Relaxed surfaces of Si12P3Zn3Hg (P-31m)

Miller indices refer to the conventional cell with roughly a = 6.8 Å, c = 20.8 Å. A slab's termination, or an adsorbate's site, needn't be the most stable one. Unless it was free, the lattice is the bulk crystal's, which may come from another functional.

A (0001) slab (2 Hg, 6 P, 24 Si and 6 Zn atoms), relaxed in r2SCAN+rVV10:
38
Lattice="6.7587 0 0 -3.3793 5.8532 0 0 0 34.8871" pbc="T T F"
Hg 0 3.902 7.031
Zn 0 3.902 9.818
Zn 0 0 9.903
Zn 3.379 1.951 9.901
P 2.253 0 10.099
P -1.127 1.951 10.099
P 2.253 3.902 10.099
Si -1.126 1.952 12.372
Si 2.252 3.902 12.372
Si -1.126 5.852 12.372
Si 4.506 0.001 13.149
Si 1.127 1.95 13.149
Si 4.505 3.902 13.149
Si 4.506 0 15.503
Si 1.126 1.951 15.503
Si -2.253 3.902 15.503
Si 0 0 16.266
Si 3.379 1.951 16.266
Si 0 3.902 16.266
Si 0 0 18.621
Si 3.379 1.951 18.621
Si 0 3.902 18.621
Si 2.253 0 19.384
Si -1.126 1.951 19.384
Si 2.253 3.902 19.384
Si -1.125 1.951 21.738
Si 2.252 3.903 21.738
Si -1.127 5.852 21.738
Si 4.505 0.001 22.515
Si 1.128 1.951 22.515
Si 4.505 3.901 22.515
P 4.506 0 24.789
P 1.126 1.951 24.789
P -2.253 3.903 24.789
Zn 0 0 24.985
Zn 0 3.902 24.986
Zn 3.379 1.951 25.069
Hg 3.379 1.951 27.856

A (11-21) slab (8 Hg, 24 P, 96 Si and 24 Zn atoms), relaxed in r2SCAN+rVV10 with the first 58 atoms held:
152
Lattice="11.7064 0 0 -5.8532 21.0205 0 0 0 27.3473" pbc="T T F"
Zn -3.902 14.033 11.565
Zn 3.902 14.033 11.565
Zn 0 14.103 11.553
Si -1.951 19.829 11.762
Si 1.951 19.829 11.762
Si 5.853 19.829 11.762
Si 1.951 5.145 11.871
Si 5.853 5.145 11.871
Si 9.756 5.145 11.871
Hg 3.902 11.325 12.006
Hg 7.804 11.325 12.006
Si -1.951 17.505 12.14
Si 1.951 17.505 12.14
Si 5.853 17.505 12.141
Si 1.951 2.821 12.25
Si 5.853 2.821 12.25
Si 9.755 2.821 12.25
Zn 3.902 8.617 12.447
Zn 7.804 8.617 12.447
Zn 0 8.547 12.458
Si -3.902 16.922 13.377
Si 0 16.922 13.378
Si 3.902 16.922 13.377
Si 0 2.249 13.484
Si 3.902 2.249 13.484
Si 7.804 2.249 13.484
P -1.95 8.514 13.604
P 1.95 8.514 13.604
P 5.853 8.515 13.607
P -3.903 14.679 13.743
P 0 14.679 13.741
P 3.903 14.679 13.743
Si -1.951 20.945 13.863
Si 1.951 20.945 13.863
Si 5.853 20.945 13.863
Si 1.952 6.272 13.971
Si 5.853 6.272 13.97
Si 9.755 6.272 13.971
Zn -1.951 14.577 14.9
Zn 1.951 14.577 14.9
Zn 5.853 14.647 14.889
Si -3.902 20.373 15.098
Si 0 20.373 15.097
Si 3.902 20.373 15.098
Si 0 5.688 15.206
Si 3.902 5.688 15.207
Si 7.804 5.688 15.207
Hg -1.951 11.868 15.341
Hg 1.951 11.868 15.341
Si -3.902 18.049 15.476
Si 0 18.049 15.476
Si 3.902 18.049 15.476
Si 0 3.364 15.585
Si 3.902 3.364 15.585
Si 7.804 3.364 15.585
Zn 5.853 9.09 15.794
Zn -1.951 9.16 15.782
Zn 1.951 9.16 15.782
P -3.904 15.742 6.934
P 0 15.741 6.935
P 3.904 15.742 6.934
Hg -1.596 9.538 7.236
Hg 1.596 9.538 7.236
Si -1.952 20.723 7.83
Si 1.952 20.723 7.83
Si 5.853 20.73 7.808
Si 1.954 5.378 7.939
Si 5.853 5.368 7.894
Si 9.753 5.378 7.939
Zn -1.953 14.77 7.881
Zn 1.953 14.77 7.881
Zn 5.853 14.768 7.883
Si 0 4.225 8.447
Si 3.906 4.222 8.437
Si 7.801 4.222 8.437
Si -3.906 19.516 8.405
Si 0 19.513 8.406
Si 3.906 19.516 8.405
Si -3.903 17.092 8.692
Si 0 17.089 8.695
Si 3.903 17.092 8.692
Si 0 1.888 8.963
Si 3.901 1.887 8.961
Si 7.806 1.887 8.961
Zn -1.952 7.537 9.011
Zn 1.952 7.537 9.011
Zn 5.853 7.444 9.086
Si -1.953 16.5 10.066
Si 1.953 16.5 10.066
Si 5.853 16.503 10.066
P 0 7.873 10.2
P 3.899 7.895 10.186
P 7.808 7.895 10.186
P -1.95 14.238 10.237
P 1.95 14.238 10.237
P 5.853 14.243 10.236
Si 1.951 1.648 10.253
Si 5.853 1.649 10.251
Si 9.755 1.648 10.253
Si 0 5.623 10.597
Si 3.897 5.636 10.59
Si 7.81 5.636 10.59
Si -3.902 20.385 10.607
Si 0 20.386 10.608
Si 3.902 20.385 10.607
Si 1.951 2.809 16.74
Si 5.853 2.808 16.739
Si 9.755 2.809 16.74
Si -1.957 17.558 16.758
Si 1.957 17.558 16.758
Si 5.853 17.571 16.75
Si 1.951 0.526 17.095
Si 5.853 0.524 17.096
Si 9.755 0.526 17.095
P 0 8.951 17.111
P 3.903 8.956 17.111
P 7.803 8.956 17.111
P 5.853 15.321 17.148
P -1.954 15.299 17.161
P 1.954 15.299 17.161
Si 0 6.691 17.281
Si 3.9 6.694 17.281
Si 7.806 6.694 17.281
Zn -3.901 15.657 18.336
Zn 0 15.749 18.262
Zn 3.901 15.657 18.336
Si 0 0.285 18.384
Si 3.901 0.286 18.387
Si 7.806 0.286 18.387
Si 1.95 6.102 18.655
Si 5.853 6.105 18.652
Si 9.756 6.102 18.655
Si 1.947 3.678 18.943
Si 5.853 3.681 18.941
Si 9.759 3.678 18.943
Si -1.948 18.971 18.91
Si 1.948 18.971 18.91
Si 5.853 18.969 18.9
Si -3.9 17.816 19.408
Si 3.9 17.816 19.408
Si 0 2.464 19.539
Si 3.901 2.471 19.518
Si 7.805 2.471 19.518
Zn 0 8.426 19.464
Zn 3.9 8.423 19.466
Zn 7.806 8.423 19.466
Si 0 17.825 19.453
Hg 4.257 13.655 20.112
Hg 7.449 13.655 20.112
P -1.95 7.451 20.414
P 1.95 7.451 20.414
P 5.853 7.453 20.412

A (0001) slab (2 Hg, 6 P, 24 Si and 6 Zn atoms), relaxed in r2SCAN+rVV10 with the first 18 atoms held:
38
Lattice="6.7587 0 0 -3.3793 5.8532 0 0 0 32.1434" pbc="T T F"
Si 2.254 0 12.373
Si -1.127 1.952 12.373
Si 2.253 3.902 12.373
Si 4.506 0 13.148
Si 1.126 1.951 13.148
Si -2.253 3.902 13.148
Si 4.506 0 15.503
Si 1.127 1.951 15.503
Si -2.253 3.902 15.503
Si 0 0 16.266
Si 3.379 1.951 16.266
Si 0 3.902 16.266
Si 0 0 18.621
Si 3.379 1.951 18.621
Si 0 3.902 18.621
Si 2.253 0 19.384
Si -1.127 1.951 19.384
Si 2.253 3.902 19.384
Hg 3.379 1.951 7.034
Hg 0 3.902 7.034
Zn 3.379 1.951 9.818
Zn 0 3.902 9.818
Zn 0 0 9.892
P 2.252 0 10.102
P -1.126 1.95 10.102
P 2.253 3.903 10.102
Si 2.253 0 21.738
Si -1.127 1.951 21.738
Si 2.253 3.902 21.738
Si 4.506 0 22.518
Si 1.126 1.951 22.518
Si -2.253 3.902 22.518
P 4.506 0 24.795
P 1.127 1.951 24.795
P -2.253 3.902 24.795
Zn 0 0 24.981
Zn 3.379 1.951 24.98
Zn 0 3.902 24.98

A (10-11) slab (4 Hg, 12 P, 48 Si and 12 Zn atoms), relaxed in r2SCAN+rVV10 with the first 34 atoms held:
76
Lattice="6.7587 0 0 3.3793 21.557 0 0 0 27.6721" pbc="T T F"
Si 3.379 19.512 11.339
Si 2.253 12.969 11.521
Si 5.632 20.246 11.546
Si 4.506 13.715 11.731
Hg 3.379 7.335 11.958
Si 2.253 0.955 12.186
Si 4.505 1.701 12.396
Si 4.506 15.981 12.37
Si 6.759 16.715 12.577
Zn 3.379 9.976 12.703
P 5.633 10.252 12.783
P 4.507 3.888 13.013
Zn 6.759 4.096 13.072
Si 6.759 18.982 13.217
Si 5.632 12.439 13.398
Si 9.011 19.716 13.424
Si 7.885 13.185 13.609
Si 5.632 0.426 14.063
Si 7.885 15.451 14.248
Si 1.127 1.171 14.274
Si 3.379 16.186 14.455
Zn 6.759 9.514 14.6
P 2.251 9.723 14.659
P 1.126 3.359 14.89
Zn 3.379 3.635 14.969
Si 3.379 18.452 15.095
Si 2.254 11.91 15.276
Si 5.632 19.187 15.302
Si 4.506 12.655 15.486
Hg 3.379 6.276 15.714
Si 5.632 21.453 15.941
Si 4.506 14.921 16.126
Si 4.506 0.642 16.151
Si 6.759 15.656 16.333
P 2.51 12.108 6.773
Zn 7.255 11.678 7.591
Si 4.767 14.743 7.81
Si 2.658 13.85 8.115
Zn 3.325 11.205 8.802
P 5.624 11.238 9.029
Si 4.748 16.691 9.043
Si 6.557 20.244 9.345
Si 6.58 17.94 9.384
Si 5.607 13.452 9.639
Si 7.867 14.218 9.848
Si 5.401 1.588 10.186
Si 8.577 20.847 10.288
Si 7.916 16.461 10.526
P 0.793 4.446 10.832
Hg 6.874 7.541 10.756
Zn 6.795 10.331 10.806
P 2.292 10.798 10.832
Si 3.334 17.252 10.757
Si 0.719 2.23 10.968
Zn 2.84 4.564 11.694
Zn 3.919 9.047 15.978
Si 6.04 11.38 16.704
P 4.466 2.812 16.84
P 5.965 9.164 16.84
Zn 6.723 3.28 16.866
Hg 6.644 6.069 16.917
Si 6.804 17.916 16.915
Si 8.98 18.707 17.147
Si 8.32 14.32 17.384
Si 8.116 12.023 17.487
Si 9.03 20.95 17.824
Si 1.152 0.159 18.034
Si 3.581 14.924 18.327
Si 3.558 17.228 18.289
P 1.135 2.372 18.644
Si 5.39 18.477 18.629
Zn 3.434 2.405 18.87
Si 7.48 21.318 19.557
Si 5.371 20.425 19.862
Zn 6.262 1.933 20.081
P 4.248 1.502 20.899

A (10-11) slab (6 Hg, 18 P, 72 Si and 18 Zn atoms), relaxed in r2SCAN+rVV10 with the first 36 atoms held:
114
Lattice="6.7587 0 0 3.3793 21.557 0 0 0 33.3054" pbc="T T F"
Si 7.885 15.451 14.248
Si 1.127 1.171 14.274
Si 3.379 16.186 14.455
Zn 6.759 9.514 14.6
P 2.251 9.723 14.659
P 1.126 3.359 14.89
Zn 3.379 3.635 14.969
Si 3.379 18.452 15.095
Si 2.254 11.91 15.276
Si 5.632 19.187 15.302
Si 4.506 12.655 15.486
Hg 3.379 6.276 15.714
Si 5.632 21.453 15.941
Si 4.506 14.921 16.126
Si 4.506 0.642 16.151
Si 6.759 15.656 16.333
Zn 3.379 8.916 16.459
P 5.633 9.193 16.536
P 4.505 2.828 16.77
Zn 6.759 3.105 16.847
Si 6.759 17.923 16.972
Si 5.632 11.38 17.154
Si 9.012 18.657 17.18
Si 7.885 12.125 17.364
Hg 6.759 5.746 17.592
Si 9.011 20.923 17.819
Si 1.126 0.112 18.029
Si 7.885 14.392 18.004
Si 3.379 15.126 18.211
Zn 6.759 8.386 18.337
P 2.254 8.663 18.416
P 1.128 2.299 18.646
Zn 3.379 2.507 18.705
Si 3.379 17.393 18.85
Si 2.253 10.85 19.031
Si 5.632 18.127 19.058
P 2.503 12.165 6.752
Zn 7.251 11.716 7.568
Si 4.77 14.772 7.815
Si 2.66 13.883 8.121
Zn 3.32 11.231 8.769
P 5.619 11.261 9
Si 4.732 16.714 9.059
Si 6.603 20.252 9.325
Si 6.566 17.951 9.453
Si 5.609 13.467 9.64
Si 7.876 14.222 9.873
Si 5.439 1.557 10.152
Si 8.619 20.821 10.306
Si 7.921 16.461 10.57
P 0.885 4.394 10.713
Zn 6.774 10.375 10.799
P 2.283 10.781 10.789
Si 3.347 17.248 10.807
Si 0.757 2.187 10.942
Hg 6.898 7.55 10.858
Si 3.419 19.503 11.406
Si 2.262 12.932 11.526
Si 5.674 20.242 11.522
Zn 2.908 4.486 11.637
Si 4.513 13.69 11.735
Si 2.281 0.948 12.212
Hg 3.37 7.217 12.202
Si 4.548 1.704 12.362
Si 4.522 15.948 12.398
Zn 3.365 9.953 12.648
Si 6.75 16.716 12.614
P 5.631 10.257 12.775
Zn 6.872 4.085 12.936
P 4.562 3.901 13.012
Si 6.755 18.993 13.222
Si 5.627 12.431 13.407
Si 9.001 19.73 13.459
Si 7.878 13.175 13.612
Si 5.627 0.446 14.068
Si 4.511 11.576 19.237
Si 5.64 20.404 19.694
Si 4.516 13.848 19.846
Si 7.89 21.147 19.898
Si 6.763 14.585 20.083
P 5.576 8.121 20.294
Zn 3.266 7.936 20.369
P 4.507 1.764 20.531
Zn 6.773 2.068 20.657
Si 6.768 16.863 20.692
Si 5.59 10.318 20.944
Si 8.995 17.63 20.908
Hg 6.768 4.805 21.103
Si 7.857 11.073 21.094
Si 9.005 19.888 21.57
Zn 7.23 7.535 21.669
Si 7.843 13.337 21.783
Si 4.496 20.646 21.779
Si 3.34 14.075 21.9
Hg 3.24 4.471 22.447
Si 2.622 9.835 22.364
P 1.096 1.24 22.517
Zn 3.364 1.646 22.507
Si 3.412 16.331 22.499
P 2.495 7.627 22.592
Si 5.596 17.117 22.735
Si 4.898 12.757 23
Si 4.699 10.464 23.154
Si 5.641 19.357 23.433
Si 7.909 20.112 23.666
Si 6.951 15.627 23.853
Si 6.915 13.326 23.98
Si 8.785 16.864 24.246
P 4.519 0.76 24.305
Zn 6.818 0.79 24.536
Si 4.099 19.696 25.184
Si 8.748 18.806 25.491
Zn 2.887 0.306 25.737
P 4.256 21.414 26.553

A (10-11) slab (4 Hg, 12 P, 48 Si and 12 Zn atoms), relaxed in r2SCAN+rVV10 with the first 28 atoms held:
76
Lattice="6.7587 0 0 3.3793 21.557 0 0 0 24.9522" pbc="T T F"
Si 7.885 15.304 10.371
Hg 6.759 8.924 10.598
Si 5.632 2.545 10.826
Si 1.126 3.29 11.036
Si 7.885 17.57 11.01
Si 3.379 18.305 11.218
Zn 6.759 11.565 11.343
P 2.254 11.841 11.423
P 1.128 5.477 11.653
Zn 3.379 5.685 11.712
Si 3.379 20.571 11.857
Si 2.253 14.029 12.038
Si 5.632 21.306 12.064
Si 4.506 14.774 12.249
Si 2.253 2.015 12.703
Si 4.506 2.76 12.914
Si 4.506 17.04 12.888
Si 6.759 17.775 13.095
Zn 3.379 11.104 13.24
P 5.631 11.312 13.299
P 4.505 4.948 13.53
Zn 6.759 5.224 13.609
Si 6.759 20.041 13.735
Si 5.633 13.499 13.916
Si 9.011 20.776 13.942
Si 7.885 14.244 14.126
Hg 6.759 7.865 14.354
Si 5.632 1.485 14.582
Si 5.711 2.444 7.113
P 2.294 13.479 7.273
P 7.471 6.068 7.394
Si 8.18 17.737 7.578
Si 0.702 3.87 7.685
Si 9.766 19.348 7.96
Si 6.58 0.232 8.102
Zn 7.052 12.959 8.053
Zn 2.747 6.28 8.311
Si 9.101 15.496 8.358
Si 4.643 15.92 8.405
Si 2.027 0.636 8.681
Si 2.328 2.878 8.996
Si 4.594 3.528 9.022
Si 4.601 18.124 9.174
Zn 3.14 12.485 9.257
Si 6.861 18.74 9.283
Hg 3.083 9.09 9.42
P 4.493 5.742 9.62
P 5.484 12.424 9.559
Zn 6.792 6.157 9.683
Si 6.845 20.97 10
Si 5.6 14.642 10.149
Si 5.642 0.291 10.27
Si 7.876 16.499 14.682
Si 1.158 2.147 14.803
Si 3.293 17.376 14.952
Zn 6.725 10.632 15.27
P 2.265 11.048 15.333
P 1.275 4.366 15.394
Hg 3.675 7.699 15.532
Zn 3.619 4.304 15.695
Si 3.277 19.606 15.67
Si 5.537 20.222 15.778
Si 2.165 13.262 15.93
Si 4.431 13.911 15.956
Si 4.732 16.153 16.271
Si 2.115 0.869 16.548
Si 4.416 1.293 16.594
Zn 4.011 10.509 16.641
Si 6.938 16.557 16.85
Zn 6.465 3.83 16.899
Si 7.131 18.998 16.992
Si 6.057 12.919 17.267
Si 8.717 20.609 17.374
P 6.046 10.721 17.558
P 4.465 3.31 17.68
Si 7.807 14.345 17.839

A (20-21) slab (8 Hg, 24 P, 96 Si and 24 Zn atoms), relaxed in r2SCAN+rVV10 with the first 58 atoms held:
152
Lattice="6.7587 0 0 3.3793 41.9051 0 0 0 25.4972" pbc="T T F"
Si 2.253 0.832 10.605
Si 5.633 14.706 10.591
Si 7.885 15.473 10.7
Hg 6.759 30.271 10.817
Si 2.253 3.163 10.933
Si 4.506 3.93 11.042
Si 7.885 17.805 11.029
Si 3.379 18.56 11.135
Zn 6.759 32.987 11.2
P 9.012 33.272 11.241
P 4.505 6.181 11.358
Zn 6.759 6.465 11.399
Si 3.379 20.892 11.464
Si 5.632 21.648 11.571
Si 9.011 35.522 11.557
Si 4.506 36.289 11.666
Hg 6.759 9.182 11.783
Si 5.632 23.979 11.9
Si 7.884 24.747 12.008
Si 4.506 38.621 11.994
Si 6.759 39.376 12.101
Zn 6.759 11.899 12.166
P 2.254 12.183 12.205
P 7.887 26.997 12.325
Zn 3.379 27.211 12.355
Si 6.759 41.708 12.43
Si 5.632 0.559 12.537
Si 2.253 14.433 12.524
Si 4.506 15.2 12.631
Si 5.632 2.891 12.866
Si 1.127 3.658 12.973
Si 4.506 17.532 12.961
Si 6.759 18.288 13.067
Zn 3.379 32.785 13.142
P 5.631 32.999 13.172
P 1.126 5.908 13.292
Zn 3.379 6.192 13.331
Si 6.759 20.62 13.396
Si 2.253 21.375 13.503
Si 5.633 35.25 13.489
Si 7.885 36.017 13.598
Hg 3.379 8.909 13.715
Si 2.253 23.707 13.831
Si 4.506 24.474 13.94
Si 7.885 38.348 13.926
Si 3.379 39.104 14.033
Zn 3.379 11.626 14.098
P 5.633 11.911 14.139
P 4.505 26.724 14.256
Zn 6.759 27.009 14.297
Si 3.379 41.436 14.362
Si 2.253 0.287 14.469
Si 5.632 14.161 14.455
Si 7.885 14.928 14.564
Hg 6.759 29.726 14.681
Si 2.253 2.618 14.798
Si 4.505 3.385 14.906
Si 7.885 17.259 14.892
P 9.274 34.063 7.022
P 4.099 6.264 7.059
Si 2.364 2.644 7.267
Si 3.209 21.324 7.514
Si 4.097 4.13 7.638
Si 1.505 17.447 7.672
Si 4.761 36.843 7.672
Zn 7.235 33.759 7.837
Zn 6.151 6.404 7.916
P 2.295 13.197 7.885
Si 5.387 24.444 7.934
Si 3.134 19.02 7.991
P 7.584 27.379 8.044
Si 9.413 35.975 8.111
Si 6.761 40.098 8.059
Si 5.216 22.145 8.341
Si 3.235 0.608 8.491
Si 7.475 25.241 8.575
Zn 7.049 12.793 8.718
Si 2.366 15.328 8.707
Si 4.69 15.679 8.676
Si 4.882 38.944 8.678
Zn 2.854 27.624 8.946
Si 1.257 3.976 9.026
Si 5.378 1.116 9.126
Si 5.749 3.351 9.063
Zn 3.272 33.292 9.138
Si 4.709 17.915 9.24
Si 6.893 18.721 9.158
Hg 2.98 30.479 9.21
P 1.132 6.248 9.314
Zn 3.432 6.669 9.324
P 5.582 33.507 9.299
Si 6.855 21.048 9.548
Si 2.291 21.906 9.623
Si 5.6 35.774 9.622
Si 7.841 36.604 9.738
Zn 3.141 12.456 9.975
Si 2.274 24.227 9.99
Si 7.755 38.968 9.982
Si 4.52 25.016 10.067
Si 3.276 39.619 10.193
Hg 3.265 9.404 10.299
P 5.492 12.434 10.285
Zn 6.85 27.526 10.302
P 4.536 27.284 10.383
Si 0.037 0.007 10.539
Si 3.342 18.084 14.958
P 8.981 32.712 15.114
P 4.646 5.657 15.212
Hg 6.873 8.687 15.198
Zn 6.667 32.47 15.196
Si 3.483 20.378 15.304
Si 8.998 34.98 15.431
Zn 6.997 5.635 15.522
Si 5.762 21.028 15.515
Si 4.485 35.769 15.507
Si 5.677 23.393 15.759
Si 7.918 24.222 15.875
Si 4.467 38.09 15.874
Si 6.662 38.949 15.949
Zn 6.706 11.422 16.174
P 2.248 11.843 16.183
P 7.936 26.489 16.198
Si 5.429 0.176 16.257
Hg 3.779 29.517 16.287
Si 6.624 41.275 16.339
Si 4.389 14.74 16.434
Si 4.76 16.975 16.371
Zn 3.487 26.705 16.36
Si 2.123 14.115 16.471
Zn 3.905 32.372 16.551
Si 5.448 2.412 16.821
Si 1.014 2.763 16.79
Zn 3.089 5.298 16.779
Si 1.877 21.053 16.819
Si 6.042 34.755 16.922
Si 6.903 17.483 17.006
Si 8.302 37.851 17.156
Si 6.757 19.898 17.438
Si 4.104 24.021 17.387
P 5.933 32.618 17.453
Si 3.624 40.976 17.506
P 1.084 4.894 17.612
Zn 3.987 11.687 17.582
Si 8.13 35.552 17.563
Zn 6.283 26.237 17.66
Si 1.874 0.644 17.825
Si 1.997 23.153 17.825
Si 6.041 13.961 17.86
Si 3.55 38.672 17.984
Si 7.774 15.447 18.23
P 6.039 11.827 18.438
P 4.243 25.933 18.475

A (2-1-11) slab (8 Hg, 24 P, 96 Si and 24 Zn atoms), relaxed in r2SCAN+rVV10 with the first 58 atoms held:
152
Lattice="11.7064 0 0 5.8532 21.0205 0 0 0 27.1029" pbc="T T F"
P 3.903 12.868 11.26
P 7.803 12.868 11.26
P 11.706 12.868 11.258
Zn 5.853 6.917 11.431
Zn 1.951 6.987 11.443
Zn 9.755 6.987 11.443
Si 7.805 15.111 11.624
Si 11.706 15.111 11.625
Si 15.608 15.111 11.624
Hg 9.755 9.695 11.884
Hg 13.657 9.695 11.884
Si 3.902 4.28 12.143
Si 7.805 4.28 12.143
Si 11.706 4.28 12.142
Zn 9.755 12.403 12.325
Zn 13.657 12.403 12.325
Zn 5.853 12.474 12.336
P 3.903 6.523 12.508
P 7.803 6.523 12.508
P 11.706 6.522 12.51
Si 1.951 1.01 12.752
Si 5.853 1.01 12.752
Si 9.755 1.01 12.752
Si 1.951 3.334 13.13
Si 5.853 3.334 13.13
Si 9.756 3.334 13.13
Si 5.853 18.772 13.362
Si 9.755 18.772 13.362
Si 13.657 18.772 13.362
Si 3.902 0.076 13.741
Si 7.804 0.076 13.741
Si 11.706 0.076 13.741
Si 7.804 15.513 13.973
Si 11.706 15.513 13.973
Si 15.609 15.513 13.973
Si 7.804 17.837 14.351
Si 11.706 17.837 14.351
Si 15.608 17.837 14.351
P 5.853 12.325 14.593
P 9.757 12.325 14.595
P 13.656 12.325 14.595
Zn 3.902 6.444 14.778
Zn 7.804 6.444 14.778
Zn 11.706 6.374 14.767
Si 5.853 14.568 14.961
Si 9.755 14.568 14.96
Si 13.658 14.568 14.96
Hg 3.902 9.152 15.219
Hg 7.804 9.152 15.219
Si 1.952 3.736 15.479
Si 5.853 3.737 15.478
Si 9.755 3.736 15.479
Zn 3.902 11.86 15.66
Zn 7.804 11.86 15.66
Zn 11.706 11.93 15.672
P 1.95 5.979 15.843
P 5.853 5.979 15.845
P 9.757 5.979 15.843
Si 3.906 0.143 7.276
Si 7.801 0.143 7.276
Si 11.706 0.143 7.272
P 5.853 14.148 7.6
Si 7.807 19.879 7.614
Si 11.706 19.874 7.617
Si 15.606 19.879 7.614
P 9.802 14.124 7.654
P 13.61 14.124 7.654
Si 7.81 17.614 8.054
Si 11.706 17.611 8.055
Si 15.602 17.614 8.054
Si 5.853 16.248 8.385
Si 9.762 16.232 8.391
Si 13.651 16.232 8.391
Zn 3.893 13.691 8.749
Zn 7.814 13.691 8.749
Si 5.853 4.731 8.79
Zn 11.706 7.362 8.788
Si 2.008 4.683 8.927
Si 9.699 4.683 8.927
Zn 11.706 13.606 8.932
Zn 3.984 8.248 9.015
Zn 7.722 8.248 9.015
P 2.109 6.946 9.083
P 9.597 6.946 9.083
P 5.853 7.004 9.086
Si 3.915 1.329 9.379
Si 7.791 1.329 9.379
Si 11.706 1.347 9.367
Hg 4.013 10.738 9.598
Hg 7.694 10.738 9.598
Si 3.962 3.72 9.769
Si 7.744 3.72 9.769
Si 11.706 3.752 9.753
Si 7.802 19.203 10.071
Si 11.706 19.176 10.074
Si 15.611 19.203 10.071
Si 1.952 0.553 10.448
Si 9.754 0.553 10.448
Si 5.853 0.518 10.459
Si 5.853 16.114 10.726
Si 9.757 16.114 10.734
Si 13.656 16.114 10.734
Si 5.853 18.391 11.111
Si 9.747 18.389 11.114
Si 13.666 18.389 11.114
Si 3.893 0.459 15.989
Si 7.813 0.459 15.989
Si 11.706 0.456 15.992
Si 3.904 2.733 16.369
Si 7.803 2.733 16.369
Si 11.706 2.734 16.377
Si 11.706 18.329 16.644
Si 7.806 18.294 16.654
Si 15.607 18.294 16.654
Si 7.802 20.665 17.032
Si 11.706 20.692 17.029
Si 15.611 20.665 17.032
Si 9.815 15.128 17.334
Si 13.598 15.128 17.334
Si 5.853 15.096 17.35
Hg 9.866 8.109 17.505
Hg 13.547 8.109 17.505
Si 5.853 17.501 17.735
Si 9.769 17.519 17.724
Si 13.644 17.519 17.724
P 11.706 11.843 18.017
P 3.744 11.901 18.02
P 7.962 11.901 18.02
Zn 9.837 10.599 18.088
Zn 13.575 10.599 18.088
Zn 5.853 5.241 18.171
Si 7.861 14.165 18.176
Si 15.552 14.165 18.176
Zn 5.853 11.486 18.315
Si 11.706 14.117 18.313
Zn 1.961 5.156 18.354
Zn 9.746 5.156 18.354
Si 3.909 2.615 18.712
Si 7.798 2.615 18.712
Si 11.706 2.599 18.718
Si 1.957 1.233 19.049
Si 5.853 1.237 19.048
Si 9.749 1.233 19.049
P 3.949 4.724 19.448
P 7.757 4.724 19.448
P 11.706 4.699 19.503
Si 7.807 19.989 19.489
Si 11.706 19.994 19.486
Si 15.606 19.989 19.489
Si 5.853 18.705 19.831
Si 9.759 18.705 19.827
Si 13.654 18.705 19.827

A (10-10) slab (4 Hg, 12 P, 48 Si and 12 Zn atoms), relaxed in r2SCAN+rVV10 with the first 25 atoms held:
76
Lattice="6.7587 0 0 0 20.7471 0 0 0 23.8966" pbc="T T F"
Si 3.379 1.178 10.973
Si 5.632 1.941 10.973
Si 5.632 4.295 10.973
Si 1.126 5.07 10.973
P 1.128 7.342 10.973
Zn 3.379 7.559 10.973
Zn 3.379 13.188 10.973
P 5.631 13.405 10.973
Si 5.633 15.677 10.973
Si 1.127 16.452 10.973
Si 1.126 18.806 10.973
Si 3.379 19.57 10.973
Si 0 1.178 12.924
Si 2.253 1.941 12.925
Si 2.253 4.295 12.924
Si 4.506 5.07 12.925
P 4.505 7.342 12.923
Zn 0 7.63 12.924
Hg 0 10.374 12.924
Zn 0 13.117 12.924
P 2.254 13.405 12.923
Si 2.253 15.677 12.925
Si 4.506 16.452 12.924
Si 4.506 18.806 12.925
Si 0 19.57 12.924
P 0.886 7.199 6.684
P 5.873 13.548 6.684
Si 5.418 4.343 6.938
Si 1.341 16.404 6.938
Si 3.3 1.169 7.067
Si 3.458 19.578 7.067
Si 0.754 5.158 7.502
Zn 2.913 7.523 7.547
Zn 3.845 13.224 7.547
Si 6.005 15.589 7.502
Si 5.252 2.151 7.685
Hg 3.379 10.374 7.731
Si 1.506 18.596 7.685
Zn 0.115 7.615 8.897
Hg 0 10.374 8.931
Zn 6.644 13.132 8.897
Si 2.289 1.955 9.021
Si 2.286 4.301 9.049
Si 4.54 5.077 9.015
P 4.567 7.365 9.038
P 2.192 13.382 9.038
Si 2.219 15.671 9.015
Si 4.473 16.446 9.049
Si 4.47 18.792 9.021
Si 0.066 1.167 9.054
Si 6.692 19.58 9.054
Hg 3.379 10.374 14.516
Si 3.444 1.167 14.845
Si 3.315 19.58 14.845
Si 5.669 1.954 14.877
Si 5.661 4.3 14.851
Si 1.158 5.088 14.877
P 1.18 7.378 14.873
P 5.579 13.37 14.873
Si 5.6 15.66 14.877
Si 1.097 16.447 14.851
Si 1.09 18.793 14.877
Zn 3.489 7.623 15.004
Zn 3.27 13.124 15.004
Si 1.863 2.145 16.211
Si 4.896 18.602 16.211
Si 4.113 5.146 16.395
Zn 6.292 7.358 16.36
Zn 0.467 13.389 16.36
Si 2.645 15.601 16.395
Si 6.673 1.167 16.836
Si 0.086 19.58 16.836
Si 2.021 4.336 16.956
Si 4.738 16.411 16.956
P 4.255 7.187 17.213
P 2.504 13.56 17.213
